Relaxed point defects in Er2OS2 (P21/c)

Each is one defect in a periodic cell, named by the atoms that it adds and removes. Nearby atoms may have rearranged, and its site needn't be the most stable one. Unless it was free, the lattice is the bulk crystal's, which may come from another functional.

One O vacancy (Er24O11S24, charge +1, atomic moments summing to 0.6 μB), relaxed in r2SCAN:
59
Lattice="1.1266 6.799 -6.6913 8.1789 -6.799 -0.0012 -7.0523 -6.799 -6.69" pbc="T T T"
S -4.528 -0.942 -12.922
Er -3.257 -3.04 -11.723
Er 2.537 -5.842 -11.387
O 0.935 -7.389 -11.017
S 0.409 -4.361 -10.488
S -2.971 -5.262 -10.227
S -3.121 1.457 -10.23
S -1.769 -1.555 -9.835
S 3.088 -2.468 -9.529
S -5.093 -2.363 -9.519
O 2.468 0.616 -9.043
Er 0.881 -0.965 -8.857
Er 0.785 -7.85 -8.845
Er -3.822 -7.164 -8.37
Er 4.355 -0.352 -8.368
Er -1.562 3.046 -8.362
Er -1.525 -3.788 -8.348
Er -3.673 -0.44 -8.295
Er 1.96 -11.151 -7.923
Er 1.926 2.418 -7.873
Er 1.924 -4.294 -7.849
O 0.323 -9.622 -7.697
O 0.354 -2.785 -7.677
O 0.326 3.987 -7.702
S -0.21 -5.898 -7.255
S -0.301 0.896 -7.231
S -3.532 -4.919 -6.88
S 4.586 -4.922 -6.925
S 4.637 1.88 -6.879
S -2.365 -8.688 -6.484
S -2.358 -1.9 -6.461
S 5.805 -1.884 -6.479
S 2.505 -7.69 -6.25
S 2.518 -0.892 -6.173
O 1.921 -10.784 -5.729
O 1.898 -3.978 -5.686
O 1.903 2.803 -5.681
Er 0.313 -9.22 -5.498
Er 0.311 -2.397 -5.481
Er 0.304 4.38 -5.515
Er 3.79 -9.831 -5.023
Er -2.127 -6.455 -4.999
Er 6.082 -6.413 -4.999
Er 3.795 -3.029 -5.024
Er 6.09 0.368 -5
Er 1.371 -5.811 -4.54
Er 1.388 0.978 -4.533
O -0.218 -7.391 -4.36
O -0.223 -0.578 -4.337
S -0.876 -4.31 -3.893
S 7.373 -4.281 -3.848
S 4.069 -5.276 -3.553
S 5.232 -8.306 -3.146
S 5.235 -1.518 -3.141
S 1.944 -2.504 -2.833
O 1.357 0.61 -2.349
Er -0.247 -0.984 -2.154
Er 5.489 -3.782 -1.663
S 6.819 -5.895 -0.495

One S vacancy (Er24O12S23, charge +2), relaxed in r2SCAN:
59
Lattice="1.1266 6.799 -6.6913 8.1789 -6.799 -0.0012 -7.0523 -6.799 -6.69" pbc="T T T"
S -4.504 -0.859 -12.753
Er -3.237 -3.022 -11.674
Er 2.301 -5.833 -11.306
O 0.822 -7.418 -11.027
S 0.202 -4.258 -10.568
S -3.005 -5.255 -10.156
S -1.887 -1.198 -9.835
S 3.148 -2.558 -9.558
S -5.117 -2.554 -9.475
O 2.55 -6.188 -9.157
O 2.488 0.591 -9.035
Er 0.84 -7.825 -8.865
Er 0.883 -0.955 -8.856
Er 4.375 -0.376 -8.374
Er -3.841 -7.188 -8.337
Er -1.559 -3.733 -8.335
Er -3.943 -0.485 -8.266
Er -1.413 3.117 -8.281
Er 1.943 -4.382 -7.921
Er 1.936 -11.222 -7.844
Er 2.004 2.402 -7.825
O 0.347 -9.632 -7.69
O 0.341 -2.783 -7.719
O 0.402 4.015 -7.656
S -0.255 -5.891 -7.279
S -0.207 0.922 -7.184
S 4.66 -4.937 -7.089
S 4.635 1.869 -6.887
S -3.553 -4.936 -6.724
S -2.363 -8.734 -6.495
S -2.366 -1.877 -6.497
S 5.812 -1.9 -6.489
S 2.484 -7.679 -6.205
S 2.542 -0.901 -6.159
O 1.912 -4.008 -5.721
O 1.954 2.823 -5.652
O 1.942 -10.808 -5.639
Er 0.307 -9.259 -5.505
Er 0.335 -2.411 -5.508
Er 0.343 4.381 -5.473
Er -1.956 -6.51 -5.154
Er 3.769 -9.684 -5.065
Er 6.128 -6.403 -5.059
Er 3.808 -3.056 -5.06
Er 5.968 0.333 -4.983
Er 1.396 -5.783 -4.508
Er 1.398 0.994 -4.514
O -0.158 -7.421 -4.375
O -0.209 -0.594 -4.356
S -0.991 -4.345 -3.879
S 7.351 -4.299 -3.866
S 4.075 -5.312 -3.606
S 5.251 -8.334 -3.159
S 5.194 -1.54 -3.131
S 1.926 -2.538 -2.842
O 1.35 0.576 -2.32
Er -0.234 -0.976 -2.18
Er 5.512 -3.8 -1.684
S 6.781 -5.926 -0.501

One S vacancy (Er24O12S23, charge +1, atomic moments summing to 0.5 μB), relaxed in r2SCAN:
59
Lattice="1.1266 6.799 -6.6913 8.1789 -6.799 -0.0012 -7.0523 -6.799 -6.69" pbc="T T T"
S -4.513 -0.873 -12.784
Er -3.246 -3.029 -11.693
Er 2.38 -5.824 -11.268
O 0.857 -7.409 -11.033
S 0.236 -4.269 -10.573
S -2.995 -5.266 -10.192
S -1.871 -1.325 -9.822
S -5.11 -2.541 -9.483
S 3.123 -2.539 -9.527
O 2.523 -6.201 -9.109
O 2.484 0.592 -9.042
Er 0.858 -7.812 -8.86
Er 0.886 -0.97 -8.855
Er 4.372 -0.369 -8.378
Er -1.479 3.074 -8.356
Er -3.83 -7.178 -8.347
Er -1.555 -3.744 -8.341
Er -3.896 -0.446 -8.295
Er 1.939 -4.388 -7.904
Er 1.971 2.406 -7.853
Er 1.942 -11.206 -7.849
O 0.347 -9.621 -7.689
O 0.342 -2.795 -7.712
O 0.37 4.003 -7.687
S -0.26 -5.897 -7.245
S -0.235 0.91 -7.211
S 4.651 -4.931 -7.02
S 4.634 1.878 -6.893
S -3.549 -4.941 -6.79
S -2.367 -8.704 -6.484
S -2.372 -1.894 -6.485
S 5.807 -1.896 -6.499
S 2.515 -7.698 -6.169
S 2.534 -0.894 -6.161
O 1.932 -10.804 -5.653
O 1.918 -3.999 -5.714
O 1.932 2.819 -5.674
Er 0.318 -9.226 -5.506
Er 0.329 -2.407 -5.514
Er 0.321 4.382 -5.505
Er -2.053 -6.468 -5.054
Er 3.811 -3.049 -5.053
Er 3.803 -9.801 -5.015
Er 6.102 -6.42 -5.045
Er 6.012 0.342 -5.003
Er 1.388 -5.796 -4.526
Er 1.39 0.997 -4.518
O -0.196 -7.403 -4.358
O -0.209 -0.591 -4.358
S -0.903 -4.313 -3.891
S 7.35 -4.298 -3.878
S 4.074 -5.291 -3.586
S 5.253 -8.306 -3.154
S 5.214 -1.528 -3.137
S 1.939 -2.519 -2.826
O 1.349 0.584 -2.326
Er -0.249 -0.98 -2.179
Er 5.511 -3.78 -1.676
S 6.789 -5.915 -0.504

One Er vacancy (Er23O12S24, charge -3), relaxed in r2SCAN:
59
Lattice="1.1266 6.799 -6.6913 8.1789 -6.799 -0.0012 -7.0523 -6.799 -6.69" pbc="T T T"
S -4.551 -0.927 -12.872
Er -3.244 -3.043 -11.739
Er 2.602 -5.791 -11.195
O 0.935 -7.404 -11.033
S 0.311 -4.304 -10.549
S -2.985 -5.294 -10.28
S -2.975 1.43 -10.209
S -1.807 -1.588 -9.87
S -5.079 -2.516 -9.518
S 3.075 -2.505 -9.39
O 2.494 -6.194 -9.026
O 2.478 0.593 -9.038
Er 0.889 -1.025 -8.862
Er 0.931 -7.768 -8.814
Er -1.607 3.069 -8.501
Er -3.801 -7.144 -8.376
Er -3.775 -0.378 -8.352
Er 4.368 -0.382 -8.392
Er -1.602 -3.758 -8.312
Er 1.93 -4.416 -7.855
Er 1.903 2.404 -7.893
Er 2.028 -11.171 -7.773
O 0.376 -9.601 -7.695
O 0.328 -2.833 -7.689
O 0.32 3.99 -7.708
S -0.314 -5.891 -7.254
S -0.273 0.919 -7.281
S -3.549 -5.006 -6.894
S 4.655 -4.882 -6.892
S 4.643 1.884 -6.909
S -2.364 -8.697 -6.498
S -2.352 -1.875 -6.494
S 5.786 -1.871 -6.482
S 2.464 -7.565 -6.25
S 2.493 -0.863 -6.125
O 1.77 -10.898 -5.708
O 1.895 -3.971 -5.682
O 1.901 2.803 -5.707
Er 0.496 -9.223 -5.486
Er 0.262 -2.396 -5.532
Er 0.297 4.383 -5.528
Er 6.024 -6.51 -5.021
Er -2.133 -6.419 -5.013
Er 3.778 -3.032 -5.03
Er 6.133 0.383 -5.016
Er 1.37 -5.816 -4.54
Er 1.349 1.012 -4.505
O -0.21 -0.577 -4.363
O -0.218 -7.392 -4.332
S -0.815 -4.291 -3.885
S 7.316 -4.296 -3.925
S 4.047 -5.251 -3.556
S 5.256 -1.516 -3.151
S 5.33 -8.197 -3.064
S 1.948 -2.505 -2.803
O 1.345 0.606 -2.342
Er -0.28 -0.975 -2.163
Er 5.554 -3.757 -1.659
S 6.783 -5.905 -0.546

One Er vacancy (Er23O12S24, charge -2, atomic moments summing to 0.7 μB), loosely relaxed in r2SCAN:
59
Lattice="1.1266 6.799 -6.6913 8.1789 -6.799 -0.0012 -7.0523 -6.799 -6.69" pbc="T T T"
S -4.552 -0.919 -12.879
Er -3.259 -3.039 -11.737
Er 2.589 -5.79 -11.206
O 0.929 -7.4 -11.051
S 0.299 -4.306 -10.53
S -2.989 -5.297 -10.277
S -2.981 1.429 -10.23
S -1.801 -1.602 -9.82
S -5.081 -2.508 -9.521
S 3.077 -2.508 -9.389
O 2.472 -6.187 -9.032
O 2.477 0.591 -9.033
Er 0.903 -1.037 -8.855
Er 0.913 -7.781 -8.847
Er -1.617 3.054 -8.511
Er -3.808 -7.141 -8.353
Er 4.374 -0.377 -8.4
Er -3.814 -0.34 -8.387
Er -1.562 -3.83 -8.344
Er 1.933 -4.409 -7.853
Er 1.906 2.401 -7.888
Er 2.009 -11.17 -7.777
O 0.372 -9.594 -7.694
O 0.309 3.972 -7.725
O 0.294 -2.827 -7.643
S -0.303 0.878 -7.272
S -0.268 -5.932 -7.212
S -3.516 -4.966 -6.888
S 4.646 -4.88 -6.896
S 4.63 1.888 -6.909
S -2.366 -8.693 -6.474
S 5.791 -1.868 -6.511
S -2.373 -1.833 -6.522
S 2.51 -7.598 -6.246
S 2.501 -0.861 -6.126
O 1.757 -10.897 -5.715
O 1.911 -3.978 -5.674
O 1.893 2.803 -5.707
Er 0.471 -9.231 -5.483
Er 0.324 -2.403 -5.482
Er 0.293 4.391 -5.549
Er -2.126 -6.429 -4.998
Er 6.051 -6.419 -4.996
Er 3.795 -3.022 -5.035
Er 6.123 0.382 -5.034
Er 1.375 -5.82 -4.531
Er 1.361 1.012 -4.498
O -0.208 -0.568 -4.358
O -0.213 -7.396 -4.323
S -0.811 -4.296 -3.887
S 7.331 -4.27 -3.908
S 4.05 -5.246 -3.551
S 5.326 -8.229 -3.141
S 5.25 -1.509 -3.148
S 1.949 -2.503 -2.806
O 1.349 0.609 -2.334
Er -0.274 -0.978 -2.16
Er 5.543 -3.75 -1.645
S 6.764 -5.911 -0.572

One interstitial S atom (Er24O12S25, charge -2), loosely relaxed in r2SCAN:
61
Lattice="1.1266 6.799 -6.6913 8.1789 -6.799 -0.0012 -7.0523 -6.799 -6.69" pbc="T T T"
S -4.521 -0.889 -12.839
Er -3.2 -3.027 -11.693
Er 2.48 -5.726 -11.29
O 0.91 -7.358 -11.078
S 0.265 -4.247 -10.66
S -2.975 -5.275 -10.252
S -2.971 1.588 -10.324
S -1.78 -1.464 -9.884
S -5.09 -2.465 -9.557
S 3.068 -2.507 -9.531
O 2.422 -6.12 -9.123
O 2.608 0.495 -8.954
Er 0.892 -7.779 -8.911
Er 0.88 -0.938 -8.87
Er -3.844 -0.232 -8.548
Er -3.838 -7.153 -8.418
Er 4.441 -0.451 -8.346
Er -1.45 2.993 -8.342
Er -1.622 -3.665 -8.222
Er 1.882 -11.195 -7.975
Er 1.887 -4.373 -7.885
Er 2.024 2.369 -7.819
O 0.312 -9.58 -7.745
O 0.371 -2.745 -7.687
O 0.394 4.011 -7.625
S -0.298 -5.97 -7.401
S -3.844 -4.947 -7.109
S 4.608 -4.838 -6.958
S -0.181 0.895 -7.033
S 4.674 1.874 -6.896
S -2.565 -1.468 -6.74
S -2.393 -8.645 -6.523
S 5.866 -1.902 -6.472
S 2.463 -7.64 -6.23
S 2.611 -0.911 -6.12
O 1.889 -10.747 -5.771
O 1.905 -4.051 -5.661
Er 0.33 -9.179 -5.565
S -1.748 -3.836 -5.632
O 1.963 2.809 -5.639
Er 0.377 4.396 -5.485
Er 0.372 -2.458 -5.446
Er 3.9 -9.815 -5.212
Er -2.016 -6.343 -5.064
Er 3.832 -3.064 -5.058
Er 6.086 -6.428 -5.047
Er 6.074 0.377 -5.017
Er 1.37 0.962 -4.564
Er 1.465 -5.864 -4.454
O -0.166 -7.388 -4.386
O -0.233 -0.642 -4.344
S 7.359 -4.278 -3.874
S 4.104 -5.302 -3.548
S -0.598 -4.589 -3.279
S 5.278 -8.374 -3.174
S 5.234 -1.533 -3.19
S 1.993 -2.53 -2.809
O 1.292 0.546 -2.416
Er -0.25 -1.03 -2.174
Er 5.496 -3.733 -1.671
S 6.772 -5.919 -0.588

One interstitial S atom (Er24O12S25, charge -1, atomic moments summing to 0.7 μB), loosely relaxed in r2SCAN:
61
Lattice="1.1266 6.799 -6.6913 8.1789 -6.799 -0.0012 -7.0523 -6.799 -6.69" pbc="T T T"
S -4.521 -0.884 -12.865
Er -3.208 -3.029 -11.713
Er 2.489 -5.76 -11.273
O 0.897 -7.369 -11.079
S 0.285 -4.261 -10.638
S -3.025 1.541 -10.298
S -2.959 -5.248 -10.23
S -1.803 -1.492 -9.891
S -5.094 -2.487 -9.548
S 3.093 -2.491 -9.541
O 2.436 -6.16 -9.101
Er 0.862 -0.885 -9.007
O 2.594 0.54 -9.046
Er 0.885 -7.787 -8.916
Er -3.849 -0.299 -8.487
Er -3.848 -7.175 -8.421
Er 4.419 -0.391 -8.386
Er -1.547 -3.702 -8.257
Er -1.545 3.004 -8.292
Er 1.931 -11.189 -7.926
Er 1.905 -4.352 -7.942
O 0.384 -2.697 -7.794
Er 1.985 2.368 -7.833
O 0.341 -9.596 -7.746
O 0.365 3.974 -7.664
S -0.253 -5.941 -7.368
S -3.685 -4.932 -7.039
S -0.18 0.824 -6.996
S 4.596 -4.895 -6.921
S 4.67 1.898 -6.919
S -2.484 -1.634 -6.669
S -2.39 -8.673 -6.55
S 5.845 -1.896 -6.481
S 2.518 -7.661 -6.2
S 2.689 -0.799 -6.086
O 1.931 -10.774 -5.751
O 1.872 -3.935 -5.729
Er 0.428 -2.182 -5.672
O 1.953 2.83 -5.668
Er 0.35 -9.212 -5.575
Er 0.354 4.405 -5.509
S -1.518 -3.81 -5.247
Er 3.889 -9.837 -5.111
Er -2.104 -6.406 -5.105
Er 3.809 -3.035 -5.054
Er 6.07 -6.424 -5.013
Er 6.054 0.378 -5.028
Er 1.407 -5.791 -4.568
O -0.162 -7.406 -4.498
Er 1.368 1.034 -4.521
O -0.234 -0.573 -4.316
S 7.345 -4.256 -3.888
S 4.076 -5.276 -3.575
S -0.86 -4.95 -3.168
S 5.212 -1.52 -3.183
S 5.277 -8.356 -3.141
S 1.889 -2.565 -2.865
O 1.32 0.568 -2.374
Er -0.256 -1.018 -2.17
Er 5.515 -3.746 -1.699
S 6.783 -5.904 -0.574

One interstitial Er atom (Er25O12S24, charge +3), loosely relaxed in r2SCAN:
61
Lattice="1.1266 6.799 -6.6913 8.1789 -6.799 -0.0012 -7.0523 -6.799 -6.69" pbc="T T T"
S -4.516 -0.826 -12.877
Er -3.311 -3.004 -11.838
Er 2.458 -5.809 -11.241
O 0.87 -7.372 -11.089
S 0.261 -4.285 -10.626
S -3.073 -5.314 -10.357
S -3.01 1.533 -10.269
S -1.87 -1.546 -9.813
S -5.139 -2.544 -9.555
S 3.04 -2.551 -9.395
O 2.393 -6.197 -9.055
O 2.477 0.502 -8.993
Er 0.835 -7.832 -8.935
Er -1.596 -3.909 -8.908
Er 0.873 -1.033 -8.839
Er -3.845 -7.165 -8.394
Er 4.416 -0.391 -8.371
Er -3.916 -0.345 -8.437
Er -1.526 2.98 -8.34
Er 1.945 2.362 -7.861
Er 1.887 -11.16 -7.846
Er 1.962 -4.444 -7.787
O 0.302 -9.616 -7.729
O 0.368 3.958 -7.731
O 0.251 -2.824 -7.4
S -0.338 -5.896 -7.271
S -0.21 0.8 -7.172
S 4.653 -4.98 -6.917
S -3.478 -4.882 -6.879
S 4.627 1.917 -6.942
S 5.872 -1.935 -6.554
S -2.651 -1.774 -6.557
S -2.392 -8.68 -6.532
S 2.374 -7.647 -6.201
Er -1.275 -3.795 -6.09
S 2.872 -0.751 -5.975
O 1.839 -10.765 -5.68
O 1.892 2.852 -5.726
Er 0.238 -9.184 -5.572
O 2.03 -4.014 -5.616
Er 0.302 4.43 -5.563
Er 0.959 -2.103 -5.294
Er 6.01 0.3 -5.105
Er 6.099 -6.475 -5.012
Er 4.055 -3.168 -5.009
Er 3.6 -9.735 -4.942
Er -2.217 -6.657 -4.918
Er 1.451 -5.86 -4.455
Er 1.313 1.16 -4.458
O -0.269 -7.416 -4.304
O -0.17 -0.554 -4.3
S 7.238 -4.225 -3.967
S -0.741 -4.369 -3.743
S 4.085 -5.377 -3.541
S 5.265 -8.405 -3.182
S 5.236 -1.488 -3.146
S 1.994 -2.523 -2.786
O 1.342 0.648 -2.313
Er -0.248 -0.978 -2.119
Er 5.483 -3.778 -1.702
S 6.752 -5.905 -0.553

One interstitial Er atom (Er25O12S24, charge +2, atomic moments summing to 0.9 μB), loosely relaxed in r2SCAN:
61
Lattice="1.1266 6.799 -6.6913 8.1789 -6.799 -0.0012 -7.0523 -6.799 -6.69" pbc="T T T"
S -4.521 -0.849 -12.859
Er -3.263 -3.035 -11.79
Er 2.441 -5.802 -11.232
O 0.883 -7.396 -11.074
S 0.22 -4.282 -10.578
S -3.118 -5.41 -10.392
S -3.031 1.557 -10.269
S -1.839 -1.438 -9.809
S -5.07 -2.565 -9.513
S 3.03 -2.537 -9.418
O 2.394 -6.201 -9.053
O 2.476 0.509 -8.997
Er 0.842 -7.837 -8.914
Er -1.826 -3.814 -8.891
Er 0.841 -1.024 -8.854
Er -3.823 -7.144 -8.392
Er 4.408 -0.4 -8.376
Er -3.905 -0.32 -8.433
Er -1.513 2.976 -8.351
Er 1.963 2.371 -7.862
Er 1.896 -11.167 -7.834
Er 1.907 -4.425 -7.828
O 0.31 -9.622 -7.72
O 0.379 3.957 -7.735
O 0.302 -2.765 -7.401
S -0.368 -5.917 -7.335
S -0.188 0.815 -7.137
S 4.658 -4.97 -6.918
S -3.503 -4.891 -6.866
S 4.637 1.9 -6.947
S 5.883 -1.936 -6.551
S -2.641 -1.773 -6.568
S -2.392 -8.692 -6.531
S 2.376 -7.659 -6.207
Er -1.21 -3.798 -6.163
S 2.874 -0.771 -5.997
O 1.833 -10.767 -5.672
O 1.901 2.852 -5.721
O 2.005 -4.027 -5.635
Er 0.32 4.414 -5.565
Er 0.223 -9.203 -5.547
Er 0.957 -2.101 -5.29
Er 6.025 0.304 -5.079
Er 3.615 -9.745 -4.958
Er 6.11 -6.472 -5.015
Er 4.046 -3.173 -5.028
Er -2.218 -6.616 -4.946
Er 1.436 -5.878 -4.465
Er 1.337 1.154 -4.457
O -0.257 -7.413 -4.337
O -0.167 -0.557 -4.289
S 7.265 -4.232 -3.94
S -0.767 -4.399 -3.746
S 4.087 -5.374 -3.547
S 5.266 -8.395 -3.179
S 5.247 -1.524 -3.153
S 2.005 -2.518 -2.793
O 1.334 0.646 -2.292
Er -0.233 -0.974 -2.108
Er 5.492 -3.782 -1.695
S 6.758 -5.911 -0.534

O in place of one Er atom (Er23O13S24, charge +1), loosely relaxed in r2SCAN:
60
Lattice="1.1266 6.799 -6.6913 8.1789 -6.799 -0.0012 -7.0523 -6.799 -6.69" pbc="T T T"
S -4.461 -1.125 -13.14
Er -3.234 -3.047 -11.686
O 0.68 -4.38 -11.586
O 0.747 -7.531 -10.974
S -2.564 -5.24 -10.224
S -2.505 1.628 -10.167
S 0.781 -3.733 -10.142
S -1.78 -1.563 -9.862
S 2.777 -2.95 -9.71
S -5.003 -2.59 -9.478
O 2.524 0.466 -8.964
Er 1.049 -7.773 -8.932
O 2.566 -6.304 -8.886
Er 0.849 -1.009 -8.902
Er -3.743 -0.311 -8.466
Er -3.746 -7.106 -8.279
Er 4.464 -0.236 -8.272
Er -1.6 -3.756 -8.243
Er -1.54 3.078 -8.174
Er 1.888 -11.259 -7.9
O 0.36 -9.594 -7.849
O 0.371 -2.855 -7.751
Er 1.978 -4.638 -7.744
Er 1.914 2.246 -7.623
O 0.345 3.903 -7.539
S -0.297 -5.978 -7.247
S -0.27 0.769 -7.187
S -3.522 -4.991 -6.853
S 4.669 -4.935 -6.876
S 4.624 1.969 -6.911
S -2.295 -8.744 -6.464
S -2.36 -1.924 -6.466
S 5.787 -1.805 -6.459
S 2.529 -0.894 -6.157
O 2.012 -10.538 -5.958
S 2.639 -7.566 -6.034
Er 0.439 -9.09 -5.742
O 1.895 -4.004 -5.691
Er 0.343 -2.317 -5.656
O 1.937 2.701 -5.524
Er 0.41 4.407 -5.397
Er 6.417 0.507 -5.176
Er 3.799 -9.957 -5.097
Er -2.061 -6.573 -5.079
Er 3.831 -3.08 -5.138
Er 5.997 -6.517 -4.931
Er 1.286 0.909 -4.491
Er 1.497 -5.795 -4.435
O -0.171 -7.276 -4.348
O -0.285 -0.662 -4.282
S 7.321 -4.321 -3.951
S -0.45 -3.942 -3.596
S 4.065 -5.273 -3.532
S 4.84 -1.678 -3.193
S 5.047 -8.428 -3.119
S 1.457 -3.047 -3.06
O 1.45 0.448 -2.397
Er -0.236 -1.101 -2.081
Er 5.521 -3.737 -1.74
S 6.688 -5.986 -0.814

O in place of one Er atom (Er23O13S24, charge +3), loosely relaxed in r2SCAN:
60
Lattice="1.1266 6.799 -6.6913 8.1789 -6.799 -0.0012 -7.0523 -6.799 -6.69" pbc="T T T"
S -4.593 -0.978 -12.905
Er -3.32 -3.039 -11.624
Er 2.435 -5.871 -11.331
O 0.844 -7.455 -11.163
S -2.974 1.729 -11.153
S 0.204 -4.367 -10.4
S -2.98 -5.26 -10.011
S -1.856 -1.385 -9.597
S -5.06 -2.608 -9.355
S 3.126 -2.502 -9.439
O 2.53 -6.231 -9.172
Er 0.832 -8.019 -9.061
O 2.507 0.627 -8.927
Er 0.997 -1.018 -8.735
Er -1.485 2.976 -8.547
Er 4.382 -0.353 -8.366
Er -3.882 -7.261 -8.269
Er 4.178 -7.235 -8.315
Er -1.582 -3.656 -8.319
Er 2 -4.382 -7.958
Er 1.768 -11.24 -7.847
Er 1.978 2.415 -7.787
O 0.307 3.937 -7.812
O 0.228 -9.639 -7.695
O 0.264 -2.883 -7.594
S -0.254 0.908 -7.215
S 4.665 -4.964 -7.086
S 0.185 -6.346 -7.019
S 4.588 1.895 -6.806
S 5.803 -1.944 -6.629
S -3.545 -4.999 -6.508
S -2.394 -8.729 -6.374
S 1.974 -7.332 -6.414
S -2.484 -1.77 -6.282
S 2.567 -0.855 -6.094
O 1.595 -10.941 -5.789
O 1.967 -3.996 -5.733
Er 0.231 4.362 -5.652
O 1.888 2.827 -5.621
Er 0.296 -9.339 -5.429
Er 0.433 -2.391 -5.447
Er 6.206 -6.221 -5.051
Er 3.841 -3.056 -5.108
Er 5.986 0.322 -5.01
O 4.657 -8.791 -4.915
Er -1.963 -6.614 -4.891
O -0.187 -0.534 -4.352
Er 1.429 1.015 -4.448
Er 1.397 -5.676 -4.349
O -0.135 -7.439 -4.186
S -0.84 -4.287 -3.973
S 7.376 -4.181 -3.842
S 4.076 -5.322 -3.621
S 5.247 -8.349 -3.335
S 5.187 -1.52 -3.145
S 1.982 -2.583 -2.837
O 1.361 0.552 -2.286
Er -0.189 -1.025 -2.208
Er 5.409 -3.779 -1.649
S 6.596 -6.044 -0.731

O in place of one Er atom (Er23O13S24, charge -1), loosely relaxed in r2SCAN:
60
Lattice="1.1266 6.799 -6.6913 8.1789 -6.799 -0.0012 -7.0523 -6.799 -6.69" pbc="T T T"
S -4.586 -0.924 -12.912
Er -3.299 -3.066 -11.829
Er 2.36 -5.84 -11.295
O 0.819 -7.398 -11.035
S -2.979 0.519 -10.691
S 0.151 -4.159 -10.612
S -3.047 -5.228 -10.271
S -1.931 -1.237 -10.057
S 3.096 -2.472 -9.469
S -5.059 -2.444 -9.501
O -2.814 1.463 -9.433
O 2.466 -6.086 -9.11
O 2.49 0.649 -9.048
Er 0.951 -0.918 -8.898
Er 0.903 -7.777 -8.834
Er -3.86 -7.139 -8.402
Er 4.387 -0.352 -8.416
Er -1.603 3.125 -8.429
Er -1.667 -3.715 -8.348
Er 4.238 -7.065 -8.177
Er 1.923 -4.291 -7.912
Er 1.881 2.439 -7.901
Er 2.034 -11.159 -7.787
O 0.27 -2.738 -7.785
O 0.399 -9.592 -7.679
O 0.293 4.024 -7.711
S -0.291 -5.796 -7.426
S -0.28 0.952 -7.282
S -3.536 -4.96 -6.908
S 4.616 1.909 -6.931
S 4.599 -4.785 -6.816
S -2.369 -8.682 -6.552
S -2.383 -1.808 -6.58
S 5.752 -1.827 -6.488
S 2.426 -7.508 -6.291
S 2.469 -0.827 -6.17
O 1.826 -10.941 -5.681
O 1.836 -3.907 -5.724
O 1.868 2.833 -5.722
Er 0.211 -2.342 -5.583
Er 0.572 -9.242 -5.465
Er 0.244 4.396 -5.539
Er -1.8 -6.378 -5.371
Er 6.008 -6.453 -5.027
Er 3.729 -2.96 -5.022
Er 6.005 0.396 -5.013
Er 1.444 -5.723 -4.53
Er 1.311 1.027 -4.53
O -0.113 -7.364 -4.396
O -0.244 -0.55 -4.388
S -0.896 -4.291 -3.931
S 7.311 -4.261 -3.9
S 4.044 -5.214 -3.551
S 5.312 -8.205 -3.112
S 5.207 -1.487 -3.143
S 1.891 -2.487 -2.842
O 1.31 0.629 -2.357
Er -0.315 -0.945 -2.186
Er 5.56 -3.746 -1.657
S 6.769 -5.891 -0.509

O in place of one Er atom (Er23O13S24, charge -3), loosely relaxed in r2SCAN:
60
Lattice="1.1266 6.799 -6.6913 8.1789 -6.799 -0.0012 -7.0523 -6.799 -6.69" pbc="T T T"
S -4.588 -0.938 -12.86
Er -3.27 -3.05 -11.759
Er 2.57 -5.781 -11.175
O 0.901 -7.392 -11.02
S 0.285 -4.295 -10.513
S -3.012 -5.297 -10.27
S -2.994 1.455 -10.204
S -1.82 -1.572 -9.978
S -5.15 -2.508 -9.582
S 3.037 -2.544 -9.323
O 2.449 -6.182 -9.011
O 2.446 0.535 -8.992
Er 0.895 -7.762 -8.802
Er 0.835 -1.067 -8.847
Er -3.809 -7.156 -8.353
Er -3.792 -0.396 -8.384
Er -1.641 3.032 -8.444
Er -1.675 -3.748 -8.324
Er 4.33 -0.417 -8.34
Er 1.844 2.346 -7.864
Er 2.022 -11.158 -7.757
Er 1.859 -4.438 -7.808
O 0.351 -9.6 -7.684
O 0.287 3.938 -7.652
O 0.201 -2.794 -7.58
O -2.709 -2.064 -7.434
S -0.361 -5.895 -7.232
S -0.381 0.796 -7.218
S -3.578 -5.029 -6.878
S 4.615 1.858 -6.893
S 4.624 -4.926 -6.845
S -2.387 -8.707 -6.515
S 5.762 -1.896 -6.449
S 2.441 -7.585 -6.259
S 2.471 -0.88 -6.07
O 1.75 -10.892 -5.692
S -2.571 -2.109 -5.738
O 1.867 2.763 -5.694
O 1.862 -4 -5.636
Er 0.457 -9.233 -5.488
Er 0.286 4.371 -5.476
Er 0.248 -2.418 -5.404
Er -2.143 -6.42 -5.002
Er 3.749 -3.047 -5.008
Er 6.11 0.379 -5.003
Er 6.036 -6.436 -4.916
Er 1.364 -5.863 -4.503
Er 1.352 0.996 -4.447
O -0.22 -7.419 -4.325
O -0.195 -0.57 -4.262
S 7.315 -4.285 -3.857
S -0.792 -4.365 -3.755
S 4.016 -5.271 -3.51
S 5.229 -1.526 -3.146
S 5.361 -8.198 -2.976
S 1.929 -2.543 -2.747
O 1.34 0.605 -2.288
Er -0.26 -0.994 -2.07
Er 5.527 -3.759 -1.633
S 6.765 -5.897 -0.517
